Relaxed structures from a DFT study of a regular As-As bond near the interface of Al2O3 on As-terminated In0.5Ga0.5As(001)

They can include metastable forms and reference structures, such as a clean host or a free molecule. Learned potentials proposed many of the starting structures, and made any amorphous part.

A reaction's end (Al58As56Ga24H6In24O82), relaxed in r2SCAN:
250
Lattice="11.849 0 0 0 11.7451 0 -0.5169 -0.4714 31.2563" pbc="T T T"
As 0.877 0.68 0.213
As 7.989 2.027 0.193
As 8.117 7.752 0.237
As 4.165 4.733 0.251
As 10.674 4.872 0.446
H 5.275 5.758 0.425
As 0.7 6.533 0.55
As 3.443 9.328 0.641
As 9.615 9.698 0.615
In 11.815 2.746 1.539
In 5.79 8.736 1.533
In 5.76 2.929 1.65
Ga 2.641 11.462 1.582
Ga 8.542 0.003 1.719
Ga 2.65 5.731 1.934
Ga 9.008 5.96 1.867
In 11.695 8.64 1.896
As 4.121 1.306 2.974
As 10.099 1.387 3.095
As 7.406 4.414 3.091
As 4.211 7.213 3.192
As 7.268 10.178 3.188
As 1.434 4.104 3.285
As 1.409 10.148 3.307
As 10.142 7.305 3.514
In 5.67 -0.068 4.607
Ga 8.713 2.839 4.554
Ga 2.878 2.723 4.65
In 11.736 5.647 4.747
In 5.744 5.721 4.673
Ga 2.827 8.659 4.668
In 11.604 11.638 4.658
Ga 8.664 8.768 4.758
As 7.339 1.375 6.049
As 1.454 1.3 6.108
As 4.196 4.207 6.137
As 10.043 4.237 6.137
As 1.473 7.193 6.138
As 7.313 7.229 6.145
As 4.144 10.177 6.125
As 10.06 10.192 6.186
Ga 8.69 -0.068 7.563
In 5.795 2.787 7.623
In 11.705 2.786 7.559
Ga 2.824 5.715 7.558
Ga 8.704 5.76 7.583
In 5.738 8.716 7.599
In 11.695 8.668 7.589
Ga 2.785 11.605 7.615
As 10.092 1.338 9.025
As 1.439 4.284 9.014
As 4.165 7.187 9.022
As 7.346 10.203 9.03
As 4.171 1.331 9.083
As 7.362 4.297 9.082
As 10.073 7.218 9.06
As 1.434 10.133 9.085
In 11.666 -0.127 10.522
Ga 8.764 2.812 10.483
Ga 2.807 2.852 10.488
In 11.664 5.702 10.496
In 5.74 5.769 10.54
Ga 2.817 8.625 10.498
Ga 8.702 8.739 10.488
In 5.786 -0.118 10.563
As 1.41 1.419 11.922
As 1.425 7.156 11.942
As 7.416 1.392 11.987
As 10.11 4.211 11.997
As 4.154 4.292 12.022
As 7.345 7.268 11.961
As 4.223 10.063 11.951
As 10.045 10.19 11.998
Ga 2.829 -0.108 13.21
Ga 8.702 5.737 13.326
In -0.211 8.615 13.344
Ga 8.752 -0.027 13.517
In 5.849 2.877 13.457
Ga 2.74 5.729 13.484
In -0.143 2.789 13.554
In 5.83 8.701 13.566
As 1.358 10.266 14.58
As 4.274 1.214 14.678
As 10.077 7.093 14.793
As 7.344 4.463 14.942
As 4.071 7.236 14.926
As 7.494 10.222 15.001
As 10.129 1.397 15.148
As 1.448 4.215 15.083
Ga 2.788 9.012 16.084
Ga 2.963 2.535 16.235
In 5.723 -0.152 16.423
In -0.239 5.759 16.448
Ga 8.961 8.651 16.352
In -0.14 11.37 16.429
Ga 8.719 3.09 16.453
In 5.569 5.741 16.488
H 6.001 8.852 17.14
As 0.919 7.932 17.368
As 6.935 7.734 17.536
As 2.073 0.563 17.65
As 4.572 3.606 17.686
H 8.566 0.782 17.761
As 7.286 1.61 17.769
As 3.753 10.467 17.83
As 10.808 9.33 17.918
As 9.987 4.617 18.235
H 8.965 10.982 18.186
O 8.37 10.362 18.612
H 1.379 7.688 18.79
Al 3.006 3.985 19.39
O 1.407 4.715 19.728
O 0.013 2.05 19.779
Al -0.166 3.85 19.847
O 6.816 5.835 19.848
Al 1.558 1.075 19.969
Al 8.574 5.679 20.031
Al 6.849 7.803 19.997
Al 7.396 1.774 20.226
O 6.697 9.527 20.305
O 2.743 2.442 20.357
O 9.069 2.392 20.441
Al 8.272 10.509 20.354
O 4.473 0.322 20.452
O 8.673 7.437 20.506
Al 10.471 1.28 20.563
O 3.776 5.125 20.579
O 9.849 -0.311 20.673
O 5.985 2.745 20.785
Al 5.622 10.839 20.783
O 7.155 0.135 20.865
Al 4.378 1.937 20.872
Al 5.423 5.677 20.904
Al 2.101 5.824 21.075
O 5.373 7.434 21.116
O 0.999 -0.05 21.157
O 2.593 7.515 21.416
O 11.159 3.878 21.581
O 8.682 4.888 21.628
O 0.36 6.397 21.6
Al 9.713 8.232 21.804
O 11.441 8.887 21.827
Al 4.108 8.29 22.034
O 8.844 9.739 21.97
Al 9.337 3.262 22.089
O 4.657 10.012 22.083
Al 0.57 10.431 22.241
O 10.397 1.369 22.359
O 6.168 5.072 22.426
Al 1.02 7.893 22.353
O 4.233 2.68 22.541
Al 6.117 3.277 22.523
O 1.914 4.748 22.545
Al 9.686 11.266 22.548
O 7.764 2.496 22.665
Al 0.098 5.044 22.667
Al 7.833 5.84 22.926
O 1.85 9.469 22.97
Al 2.659 3.298 23.093
O 9.254 7.041 23.074
O 11.238 10.976 23.502
Al 11.308 2.181 23.585
O 1.204 2.421 23.582
Al 4.761 10.967 23.614
O 5.854 0.758 23.687
O 4.032 7.707 23.737
O 10.051 3.371 23.802
O 8.506 -0.107 23.854
Al 7.498 1.337 23.973
O 1.213 7.388 24.066
O 3.513 0.515 24.181
O 6.989 7.059 24.208
O 6 3.153 24.333
O 8.154 4.892 24.436
O -0.348 5.268 24.375
O 6.141 10.027 24.363
Al 4.62 1.909 24.514
Al 2.527 8.628 24.526
Al 8.721 7.498 24.729
O 3.226 3.298 24.799
Al 5.326 7.188 24.81
O 3.74 9.96 24.84
Al 7.819 10.304 24.895
O 9.045 9.135 24.953
Al 9.865 4.683 25.104
Al -0.341 -0.348 25.205
O -0.337 1.477 25.214
Al 6.573 4.596 25.152
Al 0.815 6.216 25.317
Al 1.415 2.313 25.435
O 5.054 5.498 25.356
Al 2.95 -0.355 25.68
O 7.959 1.638 25.711
O 1.196 10.714 25.756
Al 3.573 4.63 25.946
O 9.608 6.519 25.934
O 2.419 5.889 25.981
Al 5.362 9.864 25.993
O 4.961 1.878 26.312
O 5.311 8.102 26.34
O 2.194 8.446 26.297
O 10.188 -0.124 26.392
O 2.414 1.21 26.386
Al 9.676 1.675 26.45
O 0.934 3.606 26.422
O 9.814 3.538 26.481
O 7.108 10.294 26.557
Al 6.615 2.244 26.725
O 6.768 4.022 26.779
O 0.267 6.723 26.921
O 4.362 11.04 26.898
Al 10.491 7.459 27.257
O 11.101 9.15 27.254
Al 1.062 9.521 27.28
O 3.523 3.804 27.537
Al 2.094 6.983 27.5
Al 3.519 1.972 27.599
Al 10.602 10.753 27.899
Al 1.062 3.583 28.136
Al 5.167 7.576 28.058
O 8.465 8.32 28.18
Al 7.726 9.917 28.172
O 9.443 1.828 28.264
Al 9.666 3.634 28.29
O 3.789 6.48 28.257
O 0.452 11.082 28.292
O 6.948 1.918 28.39
Al 6.726 4.78 28.37
O 6.549 6.524 28.441
O 1.733 8.433 28.641
O 1.873 2.072 28.711
O 9.071 10.987 28.722
Al 4.757 11.128 28.659
O 11.304 4.015 28.805
O 8.43 4.836 28.794
O 1.641 5.229 28.792
O 4.665 9.099 28.82
O 4.49 1.251 28.934
O 10.314 6.666 28.86
Al 3.577 4.857 29.04
O 6.569 11.043 28.992
Al 8.056 0.703 29.136
Al 8.421 6.779 29.094
O 2.956 10.997 29.202
Al 1.521 0.38 29.342
O 5.442 4.005 29.271
Al -0.139 5.655 29.439
Al 3.011 9.24 29.583
Al 5.737 2.261 29.675
H 9.54 9.419 30.447

A reaction's end (Al58As56Ga24H6In24O82), relaxed in r2SCAN:
250
Lattice="11.849 0 0 0 11.7451 0 -0.5169 -0.4714 31.2563" pbc="T T T"
As 0.922 0.747 0.213
As 4.135 4.71 0.209
As 7.951 2.082 0.253
As 8.106 7.74 0.252
As 10.632 4.829 0.396
H 5.242 5.731 0.423
As 0.655 6.495 0.498
As 3.449 9.354 0.642
As 9.582 9.701 0.647
In 11.784 2.753 1.563
In 5.772 8.717 1.559
Ga 2.627 11.471 1.604
In 5.704 2.935 1.687
Ga 8.506 0.005 1.751
Ga 2.605 5.71 1.903
Ga 8.985 5.937 1.853
In 11.672 8.604 1.885
As 4.079 1.305 3.013
As 10.062 1.388 3.113
As 7.364 4.418 3.111
As 4.157 7.19 3.184
As 7.225 10.177 3.209
As 1.392 4.115 3.298
As 1.367 10.135 3.301
As 10.108 7.283 3.512
Ga 8.659 2.831 4.575
In 5.62 11.66 4.641
Ga 2.816 2.721 4.675
In 5.682 5.711 4.69
Ga 2.772 8.638 4.673
In 11.555 11.615 4.669
In 11.686 5.639 4.775
Ga 8.617 8.749 4.761
As 1.383 1.295 6.125
As 7.283 1.364 6.074
As 4.083 10.152 6.143
As 4.13 4.202 6.162
As 9.983 4.23 6.159
As 1.411 7.188 6.163
As 7.244 7.23 6.156
As 9.995 10.182 6.197
Ga 8.621 -0.089 7.594
In 5.719 2.766 7.644
In 11.63 2.773 7.594
Ga 2.747 5.699 7.591
Ga 8.624 5.752 7.594
In 5.668 8.696 7.642
In 11.613 8.656 7.61
Ga 2.711 11.585 7.622
As 4.088 1.304 9.094
As 10.006 1.331 9.06
As 1.357 4.272 9.059
As 7.273 4.296 9.089
As 4.072 7.175 9.061
As 9.982 7.208 9.078
As 1.344 10.132 9.093
As 7.276 10.186 9.078
In 11.588 -0.132 10.549
Ga 2.721 2.807 10.519
Ga 8.664 2.82 10.502
In 11.564 5.706 10.527
Ga 2.694 8.614 10.522
Ga 8.619 8.706 10.547
In 5.692 -0.136 10.597
In 5.634 5.728 10.569
As 1.318 1.398 11.979
As 7.299 1.416 11.999
As 10.012 4.211 12.023
As 1.296 7.168 11.994
As 7.223 7.226 11.999
As 4.096 10.049 11.963
As 9.998 10.164 12.032
As 4.058 4.236 12.057
Ga 2.724 -0.15 13.275
Ga 8.578 5.695 13.373
Ga 8.677 -0.015 13.459
Ga 2.596 5.665 13.474
In 11.576 8.647 13.489
In 5.728 2.832 13.556
In 11.62 2.817 13.59
In 5.635 8.629 13.573
As 4.061 1.24 14.78
As 9.866 7.135 14.836
As 1.323 10.283 14.775
As 7.27 10.293 14.836
As 3.901 7.11 14.943
As 7.253 4.416 15.046
As 10.044 1.365 15.103
As 1.316 4.269 15.155
Ga 8.62 8.789 16.21
Ga 2.741 8.91 16.224
In 5.537 -0.192 16.392
Ga 2.726 2.522 16.415
Ga 8.63 2.921 16.461
In 11.413 5.805 16.473
In -0.18 -0.175 16.582
In 5.445 5.701 16.567
As 0.501 8.105 17.446
As 6.502 7.95 17.506
H 8.399 0.283 17.7
As 4.556 3.471 17.713
As 2.061 0.555 17.765
As 7.294 1.324 17.782
As 10.397 9.56 17.79
As 4.574 9.564 17.853
As 9.988 4.461 18.25
H 2.266 6.474 18.238
H 0.663 7.906 18.933
H 3.064 7.601 18.976
O 2.732 6.69 19.06
Al 3.081 3.877 19.479
O 9.635 -0.224 19.744
O 1.459 4.561 19.723
O 6.928 5.888 19.818
Al -0.12 3.716 19.851
Al 6.956 7.83 19.897
O 0.035 1.937 19.983
Al 8.682 5.703 19.974
Al 1.607 1.029 20.091
Al 7.509 1.722 20.215
O 6.978 9.61 20.17
O 4.59 0.316 20.323
O 8.824 7.485 20.389
Al 10.437 1.051 20.516
O 9.172 2.336 20.528
Al 8.389 10.647 20.51
O 2.807 2.427 20.645
O 3.932 5.023 20.637
O 6.132 2.762 20.726
Al 5.707 10.816 20.688
Al 4.545 1.913 20.823
Al 5.536 5.716 20.889
Al 2.221 5.915 20.869
O 7.196 0.147 20.996
O 5.512 7.494 21.095
O 1.197 -0.139 21.302
O 0.458 6.431 21.507
O 2.738 7.537 21.488
O 11.189 3.886 21.572
O 8.791 4.966 21.606
Al 9.909 8.237 21.657
O -0.246 8.892 21.856
O 9.186 9.862 21.878
Al 9.387 3.333 22.017
Al 4.241 8.303 22.066
O 4.812 10.024 22.055
O 10.555 0.738 22.287
O 2.045 4.812 22.417
O 6.309 5.125 22.42
Al 1.161 7.846 22.395
Al 0.699 10.396 22.4
O 4.454 2.648 22.527
Al 6.226 3.329 22.472
Al 0.265 5.036 22.561
O 7.844 2.555 22.65
Al 2.767 3.269 22.744
Al 7.98 5.901 22.929
O 9.342 7.166 22.987
O 1.973 9.404 23.079
Al 9.781 10.849 23.224
Al -0.372 1.86 23.325
O 1.3 2.463 23.3
Al 4.842 10.978 23.611
O 10.151 2.995 23.667
O 5.937 0.75 23.752
O 4.18 7.725 23.767
O 11.45 10.728 23.837
O 8.519 0.025 24.017
Al 7.522 1.483 24.019
O 3.58 0.518 24.129
O 1.299 7.267 24.087
O 7.151 7.068 24.236
O 6.167 3.154 24.321
O -0.344 5.171 24.267
Al 4.676 1.95 24.433
O 8.374 4.855 24.388
O 6.185 10.012 24.395
O 9.103 9.444 24.534
O 3.272 3.333 24.618
Al 8.865 7.722 24.623
Al 2.635 8.558 24.578
Al 5.469 7.192 24.825
Al 10.028 4.295 24.882
O 3.816 9.974 24.875
O 0.034 1.409 25.002
Al 7.767 10.456 24.979
Al 6.746 4.622 25.117
Al 1.577 2.417 25.198
O 5.19 5.485 25.293
Al 0.885 6.035 25.313
Al -0.082 -0.272 25.404
Al 3.061 -0.287 25.683
O 7.939 1.662 25.815
Al 3.673 4.627 25.821
O 2.549 5.912 25.949
O 9.618 6.964 25.959
Al 5.367 9.861 26.015
O 1.401 10.754 25.953
O 1.021 3.727 26.219
O 2.499 1.325 26.278
O 4.978 1.981 26.264
O 5.39 8.104 26.349
O 2.276 8.443 26.33
O 9.915 3.458 26.438
O 10.367 0.05 26.486
Al 9.567 1.671 26.604
O 7.157 10.281 26.615
Al 6.596 2.323 26.77
O 6.875 4.083 26.765
O 0.351 6.689 26.889
O 4.455 11.125 26.898
Al 10.653 7.536 27.227
O 11.186 9.244 27.26
Al 1.178 9.557 27.346
Al 3.538 2.041 27.54
O 3.55 3.861 27.461
Al 2.191 6.983 27.476
Al 1.145 3.671 27.967
Al 10.661 10.817 27.991
Al 5.252 7.625 28.078
Al 9.735 3.716 28.294
O 3.879 6.533 28.266
Al 7.723 10.029 28.28
O 9.412 1.944 28.372
O 6.93 2.018 28.437
Al 6.798 4.842 28.357
O 6.631 6.576 28.432
O 8.423 8.473 28.393
O 0.499 11.123 28.382
O 1.878 2.137 28.608
O -0.455 4.111 28.678
O 1.723 5.301 28.702
O 1.804 8.442 28.666
O 9.088 11.124 28.726
Al 4.782 11.223 28.666
O 8.509 4.919 28.758
O 10.386 6.765 28.825
O 4.733 9.164 28.807
O 4.482 1.345 28.911
Al 3.657 4.896 28.986
O 6.578 11.176 29.036
Al 8.479 6.862 29.092
Al 8.039 0.816 29.22
O 5.462 4.101 29.229
O 3.003 11.045 29.196
Al 1.576 0.466 29.35
Al -0.045 5.739 29.345
Al 3.081 9.279 29.595
Al 5.701 2.357 29.71
H 9.492 9.442 30.477

A reaction's end (Al58As56Ga24H6In24O82), relaxed in r2SCAN:
250
Lattice="11.849 0 0 0 11.7451 0 -0.5169 -0.4714 31.2563" pbc="T T T"
As 0.865 0.667 0.194
As 4.118 4.665 0.234
As 8.084 7.722 0.232
As 7.985 2.041 0.3
As 10.594 4.746 0.39
H 5.226 5.673 0.497
As 0.617 6.422 0.527
As 3.402 9.276 0.647
As 9.572 9.662 0.636
In 5.734 8.671 1.548
In 11.752 2.674 1.552
Ga 2.577 11.398 1.588
In 5.678 2.852 1.677
Ga 8.494 11.692 1.747
Ga 8.944 5.873 1.816
Ga 2.572 5.641 1.911
In 11.636 8.537 1.88
As 4.041 1.228 2.974
As 10.047 1.312 3.102
As 7.33 4.352 3.072
As 4.133 7.123 3.163
As 7.207 10.11 3.184
As 1.363 4.03 3.276
As 1.329 10.065 3.28
As 10.064 7.207 3.48
Ga 8.628 2.76 4.522
Ga 2.789 2.637 4.644
Ga 2.741 8.568 4.63
In 5.587 11.59 4.598
In 5.653 5.632 4.654
In 11.646 5.557 4.73
Ga 8.583 8.666 4.732
In 11.525 11.534 4.651
As 7.257 1.296 6.009
As 1.36 1.209 6.081
As 4.105 4.12 6.113
As 9.95 4.138 6.097
As 1.381 7.109 6.093
As 7.221 7.137 6.112
As 4.047 10.082 6.081
As 9.968 10.093 6.158
In 11.593 2.682 7.528
Ga 2.712 5.623 7.517
Ga 8.6 5.644 7.536
Ga 8.589 11.584 7.521
In 5.704 2.69 7.587
In 5.625 8.612 7.552
In 11.592 8.558 7.553
Ga 2.687 11.503 7.572
As 4.067 1.233 9.016
As 9.982 1.238 8.99
As 1.313 4.197 8.959
As 7.255 4.202 9.042
As 4.046 7.091 8.971
As 9.974 7.081 8.993
As 1.331 10.028 9.025
As 7.228 10.108 8.956
Ga 2.688 2.754 10.405
Ga 2.693 8.522 10.45
Ga 8.566 8.593 10.365
Ga 8.652 2.716 10.451
In 11.544 5.587 10.479
In 5.598 5.652 10.485
In 5.668 11.525 10.495
In 11.559 11.498 10.463
As 1.332 1.292 11.827
As 9.933 9.986 11.839
As 7.282 1.273 11.912
As 1.326 7.048 11.911
As 7.17 7.199 11.867
As 4.092 9.972 11.884
As 9.98 4.117 11.973
As 4.003 4.183 11.95
Ga 8.483 5.658 13.232
Ga 2.72 11.528 13.175
In 11.508 8.491 13.285
Ga 8.657 11.503 13.309
In 5.687 2.761 13.369
In -0.212 2.639 13.453
Ga 2.622 5.613 13.469
In 5.648 8.606 13.507
As 1.194 10.186 14.514
As 4.129 1.133 14.676
As 9.886 6.997 14.69
As 9.99 1.137 14.83
As 7.165 4.332 14.813
As 7.313 10.161 14.889
As 1.308 4.126 15.025
As 3.912 7.174 14.974
Ga 9.029 3.136 16.035
Ga 2.332 8.787 16.102
Ga 2.82 2.52 16.199
In 10.98 5.161 16.222
Ga 8.798 8.603 16.166
In 11.486 11.302 16.302
In 5.789 -0.01 16.421
In 5.513 5.619 16.43
H 5.18 8.759 16.498
As 0.472 7.649 17.283
O 5.643 8.973 17.325
As 6.908 7.653 17.542
As 3.436 10.649 17.455
As 1.753 0.669 17.624
As 4.526 3.494 17.649
H 8.61 0.513 17.688
As 7.548 1.601 17.663
As 10.551 9.332 17.774
As 10.043 4.696 18.622
H 1.023 7.628 18.703
H 3.423 10.183 18.898
Al 3.111 4.03 19.421
O 9.794 -0.12 19.793
O 0.097 2.128 19.931
O 1.544 4.748 19.855
Al 1.607 1.135 20.037
Al -0.065 3.941 20.025
O 7.037 5.999 19.994
Al 7.034 7.924 20.006
Al 7.538 1.875 20.134
O 7.006 9.735 20.129
Al 8.81 5.872 20.209
O 4.681 0.376 20.324
O 2.863 2.459 20.384
Al 8.48 10.75 20.446
Al 10.473 1.282 20.46
O 9.163 2.484 20.604
O 3.947 5.22 20.564
O 8.813 7.672 20.601
O 6.142 2.837 20.75
Al 4.544 1.992 20.783
Al 5.834 10.959 20.8
Al 5.577 5.83 20.942
O 7.315 0.278 20.957
Al 2.263 5.905 21.096
O 5.522 7.617 21.116
O 1.189 -0.047 21.236
O 2.728 7.6 21.435
O 0.495 6.43 21.663
O 11.346 3.8 21.837
O 8.853 5.052 21.807
Al 9.885 8.396 21.864
O -0.233 8.957 21.88
O 9.209 10.063 21.941
Al 4.223 8.403 22.07
O 4.863 10.116 22.086
Al 9.361 3.392 22.173
O 10.579 1.069 22.281
Al 1.16 7.927 22.402
Al 0.737 10.477 22.354
O 4.41 2.73 22.495
Al 6.211 3.37 22.515
O 6.276 5.182 22.48
O 2.148 4.905 22.616
O 7.833 2.611 22.748
Al 0.322 5.089 22.758
Al 2.861 3.394 23.032
Al 7.943 5.975 23.045
O 2.029 9.49 23.029
Al 9.87 11.304 23.011
O 9.337 7.25 23.134
Al -0.348 2.202 23.351
O 1.389 2.562 23.437
O 11.43 10.87 23.726
Al 4.878 11.037 23.661
O 5.96 0.809 23.766
O 4.165 7.782 23.763
O 10.101 3.188 23.858
O 8.572 0.046 24.058
Al 7.549 1.509 24.088
O 1.298 7.416 24.121
O 3.614 0.571 24.198
O 7.116 7.137 24.306
O 6.107 3.206 24.366
O -0.286 5.262 24.422
O 6.23 10.084 24.432
O 8.289 4.941 24.508
Al 4.721 1.966 24.554
Al 2.647 8.658 24.592
O 3.363 3.359 24.772
Al 8.849 7.669 24.803
Al 5.434 7.247 24.862
O 9.126 9.336 24.92
O 3.847 10.023 24.889
O -0.001 1.486 24.986
Al 7.848 10.44 25.029
Al 9.978 4.554 25.092
Al 6.681 4.645 25.201
Al -0.108 -0.212 25.34
Al 1.558 2.396 25.327
O 5.156 5.552 25.374
Al 0.881 6.24 25.381
Al 3.065 -0.274 25.728
O 7.966 1.712 25.861
Al 3.666 4.685 25.949
O 1.371 10.761 25.875
O 2.511 5.943 26.005
O 9.701 6.713 25.999
Al 5.411 9.919 26.054
O 2.303 8.481 26.348
O 2.511 1.309 26.368
O 5.021 1.944 26.355
O 1.051 3.67 26.363
O 5.38 8.162 26.383
O 10.399 0.114 26.497
Al 9.615 1.756 26.637
O 9.899 3.555 26.565
O 7.147 10.361 26.657
O 6.823 4.091 26.838
Al 6.63 2.324 26.858
O 0.357 6.783 26.984
O 4.438 11.117 26.957
Al 10.593 7.563 27.303
O 11.183 9.26 27.28
Al 1.17 9.578 27.335
O 3.595 3.87 27.549
Al 2.2 7.026 27.544
Al 3.566 2.042 27.625
Al 10.7 10.858 27.977
Al 1.159 3.661 28.086
Al 5.249 7.654 28.105
O 3.888 6.546 28.298
O 8.519 8.434 28.27
Al 7.781 10.013 28.274
O 0.556 11.14 28.347
O 9.452 1.941 28.425
Al 9.746 3.727 28.423
Al 6.793 4.87 28.417
O 6.633 6.61 28.443
O 6.975 2.019 28.514
O 1.928 2.139 28.709
O 1.815 8.486 28.68
O 9.132 11.107 28.74
Al 4.82 11.215 28.723
O -0.432 4.118 28.777
O 8.5 4.944 28.814
O 1.741 5.324 28.76
O 10.392 6.765 28.893
O 4.744 9.177 28.864
O 4.533 1.341 28.973
Al 3.671 4.916 29.061
Al 8.489 6.865 29.118
O 6.627 11.139 29.081
Al 8.081 0.79 29.263
O 5.492 4.117 29.317
O 3.04 11.065 29.277
Al 1.599 0.454 29.393
Al -0.02 5.764 29.38
Al 3.085 9.298 29.632
Al 5.738 2.365 29.779
H 9.496 9.407 30.47
